Relaxed surfaces of BaBeTe2 (I-42d)

Miller indices refer to the conventional cell with roughly a = 7.7 Å, c = 7.9 Å. A slab's termination, or an adsorbate's site, needn't be the most stable one. Unless it was free, the lattice is the bulk crystal's, which may come from another functional.

A (102) slab (12 Ba, 12 Be and 24 Te atoms), relaxed in r2SCAN+rVV10:
48
Lattice="7.7012 0 0 0 17.4987 0 0 0 25.6708" pbc="T T F"
Te 5.259 13.432 7.908
Te 4.992 8.662 8.128
Te 6.576 17 8.297
Ba 7.458 10.933 8.473
Ba 7.53 6.437 8.599
Te 6.097 3.397 8.677
Be 7.048 14.728 8.66
Be 7.589 1.581 8.752
Te 2.079 1.404 9.553
Be 3.966 7.322 9.946
Te 1.186 13.783 9.886
Be 4 2.962 9.984
Te 2.816 5.111 10.13
Ba 3.914 16.048 10.051
Te 1.867 8.769 10.281
Ba 3.859 11.538 10.307
Te 5.79 6.882 11.618
Ba 0.123 17.109 11.784
Te 5.08 1.684 11.892
Be 0.075 8.319 11.939
Be 0.147 12.685 11.907
Ba 0.045 3.967 11.958
Te 6.659 10.536 12.03
Te 5.939 14.216 12.321
Te 2.088 12.151 13.35
Te 2.808 15.831 13.641
Be 3.926 0.549 13.732
Ba 3.895 4.901 13.713
Te 1.23 7.184 13.779
Be 3.998 13.682 13.764
Ba 3.973 9.257 13.887
Te 1.94 1.986 14.053
Te 5.718 0.099 15.389
Ba 0.008 14.829 15.363
Te 6.666 3.757 15.541
Ba 0.063 10.318 15.62
Be 0.115 1.546 15.724
Be 0.149 5.906 15.686
Te 5.036 12.584 15.785
Te 5.93 7.464 16.118
Be 3.738 7.287 16.919
Te 2.246 5.471 16.994
Be 3.197 11.639 17.01
Ba 3.68 2.432 17.072
Ba 3.607 15.434 17.198
Te 2.725 9.366 17.374
Te 1.141 0.206 17.542
Te 1.409 12.934 17.763

A (101) slab (12 Ba, 12 Be and 24 Te atoms), relaxed in r2SCAN+rVV10 with the first 22 atoms held:
48
Lattice="6.8481 0 0 1.8125 12.7369 0 0 0 32.7407" pbc="T T F"
Ba 6.143 0.48 12.841
Ba 3.625 6.848 12.841
Te 3.82 3.453 13.547
Te 8.15 9.821 13.547
Ba 7.049 4.52 14.253
Ba 4.531 10.888 14.253
Te 1.265 1.468 15.525
Te 5.595 7.837 15.525
Be 3.625 2.192 15.664
Be 7.955 8.56 15.664
Te 4.689 0.074 16.37
Te 2.171 6.443 16.37
Be 4.531 6.232 17.076
Be 2.013 12.6 17.076
Te 4.726 3.771 17.215
Te 2.208 10.139 17.215
Ba 1.107 3.904 18.488
Ba 5.438 10.272 18.488
Te 1.302 0.508 19.194
Te 5.633 6.877 19.194
Ba 4.531 1.575 19.9
Ba 2.013 7.944 19.9
Te 6.834 5.079 7.566
Ba 5.387 2.105 8.608
Ba 2.147 7.384 8.679
Te 8.185 11.038 9.711
Be 6.295 5.09 9.921
Te 3.791 4.687 9.967
Be 3.561 11.351 10.435
Te 4.705 9.367 10.836
Te 7.225 3.108 11.123
Te 3.07 0.44 11.216
Be 2.768 2.929 11.404
Be 7.101 9.326 11.351
Te 7.246 6.806 11.482
Te 3.175 4.862 21.188
Be 5.543 5.661 21.312
Be 2.964 12.053 21.365
Te 7.38 11.412 21.454
Te 6.643 3.571 21.797
Te 3.911 9.83 21.877
Be 6.185 9.526 22.232
Be 2.057 3.307 22.91
Te 6.745 7.336 22.934
Te 2.18 0.823 22.991
Ba 3.308 6.83 23.919
Ba 5.324 1.606 24.155
Te 2.84 3.825 25.164

A (001) slab (6 Ba, 6 Be and 12 Te atoms), relaxed in r2SCAN+rVV10:
24
Lattice="7.7012 0 0 0 7.7012 0 0 0 28.2571" pbc="T T F"
Te 6.496 2.945 8.02
Ba 7.542 0.011 9.104
Be 4.514 3.499 9.087
Te 2.707 2.097 9.838
Te 4.839 5.741 9.943
Be 3.684 0.055 10.884
Ba 7.566 3.805 11.165
Te 1.765 6.61 11.96
Te 5.589 1.117 12.083
Ba 3.706 3.872 13.029
Be 7.545 0.001 13.069
Te 1.015 1.925 14.129
Te 6.421 5.776 14.129
Be 7.545 3.85 15.188
Ba 3.706 7.68 15.228
Te 5.589 2.733 16.174
Te 1.765 4.942 16.297
Ba 7.566 0.045 17.092
Be 3.684 3.796 17.374
Te 4.839 5.811 18.314
Te 2.707 1.754 18.419
Be 4.514 0.352 19.17
Ba 7.542 3.839 19.153
Te 6.496 0.906 20.237
